Relaxed structures: Pa-3 RuS2(100) on F-43m SiGe(110)

2 cells of RuS2(100) on 3 of SiGe(110), with [010] along [001]; the film is strained by +4.4% and −1.6% in the plane and −0.3% along its normal. The learned potential PET-MAD placed the film on the substrate, for up to three pairs of terminations. DFT then relaxed up to 6 Å on each side of the interface, with the rest of the substrate held and the rest of the film rigid, and the same atoms of each slab alone.

The interface (36 Ge, 6 H, 32 Ru, 64 S and 36 Si atoms), relaxed in r2SCAN+rVV10:
174
Lattice="0 5.5305 0 -11.7319 0 0 0 0 60.48" pbc="T T F"
H -9.77 3.64 7.631
H -5.859 3.64 7.631
H -1.949 3.64 7.631
H -11.718 0.519 7.661
H -7.808 0.519 7.661
H -3.897 0.519 7.661
Si -11.725 1.399 8.869
Si -7.814 1.399 8.869
Si -3.903 1.399 8.869
Ge -9.769 2.748 8.884
Ge -5.858 2.748 8.884
Ge -1.948 2.748 8.884
Ge -11.725 0.002 10.804
Ge -7.814 0.002 10.804
Ge -3.903 0.002 10.804
Si -9.771 4.153 10.803
Si -5.86 4.153 10.803
Si -1.95 4.153 10.803
Si -11.729 1.384 12.757
Si -7.819 1.384 12.757
Si -3.908 1.384 12.757
Ge -9.773 2.767 12.758
Ge -5.862 2.767 12.758
Ge -1.952 2.767 12.758
Ge -7.821 0 14.712
Ge -3.911 0 14.712
Ge 0 0 14.712
Si -9.777 4.148 14.712
Si -5.866 4.148 14.712
Si -1.955 4.148 14.712
Si -7.821 1.383 16.668
Si -3.911 1.383 16.668
Si 0 1.383 16.668
Ge -9.777 2.765 16.668
Ge -5.866 2.765 16.668
Ge -1.955 2.765 16.668
Ge -7.821 0 18.623
Ge -3.911 0 18.623
Ge 0 0 18.623
Si -9.777 4.148 18.623
Si -5.866 4.148 18.623
Si -1.955 4.148 18.623
Si -7.821 1.383 20.578
Si -3.911 1.383 20.578
Si 0 1.383 20.578
Ge -9.777 2.765 20.578
Ge -5.866 2.765 20.578
Ge -1.955 2.765 20.578
Ge -7.821 0 22.534
Ge -3.911 0 22.534
Ge 0 0 22.534
Si -9.777 4.148 22.534
Si -5.866 4.148 22.534
Si -1.955 4.148 22.534
Si -7.821 1.383 24.489
Si -3.911 1.383 24.489
Si 0 1.383 24.489
Ge -9.777 2.765 24.489
Ge -5.866 2.765 24.489
Ge -1.955 2.765 24.489
Si -1.968 4.148 26.434
Ge -3.921 5.493 26.405
Ge -11.721 0 26.452
Ge -7.839 0.022 26.466
Si -9.772 4.147 26.462
Si -5.875 4.14 26.452
Si -11.715 1.476 28.334
Ge -2.006 2.687 28.341
Si -3.928 1.241 28.402
Si -7.879 1.448 28.402
Ge -5.843 2.673 28.367
Ge -9.804 2.917 28.514
Si -1.694 4.153 30.176
Si -6.007 4.077 30.28
Ge -7.761 0.128 30.357
Ge -0.094 0.293 30.353
Ge -3.823 5.278 30.384
Si -9.846 4.421 30.452
S -3.556 1.485 32.005
S -9.579 1.605 32.103
S -6.563 2.959 32.079
S -0.755 3.079 32.062
Ru -4.452 3.688 32.636
Ru -7.392 0.93 32.683
Ru -1.387 0.978 32.655
Ru -10.258 3.703 32.681
S -5.101 0.274 33.31
S -10.882 0.359 33.307
S -8.078 4.349 33.298
S -2.086 4.347 33.294
S -2.119 1.559 34.842
S -5.048 3.076 34.827
S -7.992 1.561 34.882
S -10.934 3.089 34.898
Ru -10.26 0.941 35.505
Ru -4.398 0.928 35.451
Ru -7.339 3.708 35.463
Ru -1.458 3.711 35.483
S -6.663 0.332 36.105
S -0.784 0.33 36.104
S -9.594 4.317 36.115
S -3.719 4.314 36.092
S -9.598 1.549 37.658
S -3.732 1.549 37.658
S -6.659 3.089 37.659
S -0.793 3.089 37.659
Ru -7.327 0.942 38.278
Ru -1.461 0.942 38.278
Ru -10.262 3.703 38.28
Ru -4.396 3.703 38.28
S -10.924 0.327 38.899
S -5.058 0.327 38.899
S -7.994 4.32 38.901
S -2.128 4.32 38.901
S -7.996 1.554 40.458
S -2.13 1.554 40.458
S -10.922 3.092 40.459
S -5.056 3.092 40.459
Ru -10.262 0.937 41.078
Ru -4.396 0.937 41.078
Ru -7.324 3.703 41.082
Ru -1.458 3.703 41.082
S -6.661 0.325 41.7
S -0.795 0.325 41.7
S -9.596 4.314 41.702
S -3.73 4.314 41.702
S -9.598 1.549 43.258
S -3.732 1.549 43.258
S -6.659 3.089 43.259
S -0.793 3.089 43.259
Ru -7.327 0.942 43.879
Ru -1.461 0.942 43.879
Ru -10.262 3.703 43.881
Ru -4.396 3.703 43.881
S -10.924 0.327 44.5
S -5.058 0.327 44.5
S -7.994 4.32 44.502
S -2.128 4.32 44.502
S -7.996 1.554 46.059
S -2.13 1.554 46.059
S -10.922 3.092 46.059
S -5.056 3.092 46.059
Ru -10.262 0.937 46.678
Ru -4.396 0.937 46.678
Ru -7.324 3.703 46.682
Ru -1.458 3.703 46.682
S -6.661 0.325 47.3
S -0.795 0.325 47.3
S -9.596 4.314 47.302
S -3.73 4.314 47.302
S -9.588 1.555 48.852
S -3.721 1.555 48.852
S -6.653 3.08 48.852
S -0.787 3.08 48.852
Ru -7.326 0.924 49.479
Ru -1.46 0.924 49.479
Ru -10.259 3.711 49.48
Ru -4.393 3.711 49.48
S -10.953 0.326 50.101
S -5.087 0.326 50.101
S -8.017 4.309 50.101
S -2.151 4.309 50.101
S -8.062 1.547 51.686
S -2.196 1.547 51.686
S -10.995 3.086 51.688
S -5.129 3.086 51.688
Ru -10.369 0.893 52.16
Ru -4.503 0.893 52.16
Ru -7.438 3.737 52.161
Ru -1.572 3.737 52.161
S -6.686 0.323 52.844
S -0.82 0.323 52.844
S -9.617 4.312 52.845
S -3.751 4.312 52.845

The strained slab of Pa-3 RuS2(100) alone (32 Ru and 64 S atoms), relaxed in r2SCAN+rVV10:
96
Lattice="0 5.5305 0 -11.7319 0 0 0 0 34.56" pbc="T T F"
S -9.612 1.522 6.901
S -3.746 1.522 6.902
S -6.679 3.066 6.902
S -0.813 3.066 6.902
Ru -7.465 0.958 7.594
Ru -1.599 0.958 7.594
Ru -10.398 3.63 7.593
Ru -4.532 3.63 7.594
S -11.001 0.291 8.08
S -5.135 0.291 8.08
S -8.067 4.297 8.08
S -2.202 4.297 8.081
S -8.025 1.533 9.654
S -2.159 1.533 9.653
S -10.958 3.055 9.653
S -5.092 3.055 9.653
Ru -10.284 0.912 10.282
Ru -4.418 0.912 10.282
Ru -7.349 3.676 10.283
Ru -1.483 3.676 10.283
S -6.675 0.292 10.915
S -0.809 0.292 10.915
S -9.608 4.296 10.915
S -3.742 4.296 10.915
S -9.616 1.523 12.458
S -3.75 1.523 12.458
S -6.677 3.063 12.46
S -0.811 3.063 12.46
Ru -7.344 0.916 13.079
Ru -1.478 0.916 13.079
Ru -10.28 3.677 13.081
Ru -4.414 3.677 13.081
S -10.942 0.301 13.7
S -5.075 0.301 13.7
S -8.011 4.294 13.702
S -2.145 4.294 13.702
S -8.013 1.528 15.259
S -2.147 1.528 15.259
S -10.94 3.066 15.259
S -5.074 3.066 15.259
Ru -10.279 0.911 15.879
Ru -4.413 0.911 15.879
Ru -7.341 3.677 15.883
Ru -1.475 3.677 15.883
S -6.678 0.299 16.501
S -0.812 0.299 16.501
S -9.613 4.288 16.502
S -3.748 4.288 16.502
S -9.616 1.523 18.059
S -3.75 1.523 18.059
S -6.677 3.063 18.06
S -0.811 3.063 18.06
Ru -7.344 0.916 18.68
Ru -1.478 0.916 18.68
Ru -10.28 3.677 18.681
Ru -4.414 3.677 18.681
S -10.942 0.301 19.3
S -5.075 0.301 19.3
S -8.011 4.294 19.303
S -2.145 4.294 19.303
S -8.013 1.528 20.86
S -2.147 1.528 20.86
S -10.94 3.066 20.86
S -5.074 3.066 20.86
Ru -10.279 0.911 21.479
Ru -4.413 0.911 21.479
Ru -7.341 3.677 21.483
Ru -1.475 3.677 21.483
S -6.678 0.299 22.101
S -0.812 0.299 22.101
S -9.613 4.288 22.103
S -3.748 4.288 22.103
S -9.605 1.53 23.653
S -3.739 1.53 23.653
S -6.67 3.054 23.653
S -0.804 3.054 23.653
Ru -7.343 0.898 24.279
Ru -1.477 0.898 24.279
Ru -10.277 3.685 24.281
Ru -4.411 3.685 24.281
S -10.97 0.299 24.902
S -5.104 0.299 24.902
S -8.034 4.283 24.902
S -2.168 4.283 24.902
S -8.079 1.521 26.487
S -2.213 1.521 26.487
S -11.013 3.06 26.488
S -5.147 3.06 26.488
Ru -10.387 0.867 26.961
Ru -4.521 0.867 26.961
Ru -7.456 3.711 26.962
Ru -1.59 3.711 26.962
S -6.703 0.297 27.645
S -0.837 0.297 27.645
S -9.635 4.286 27.645
S -3.769 4.286 27.645
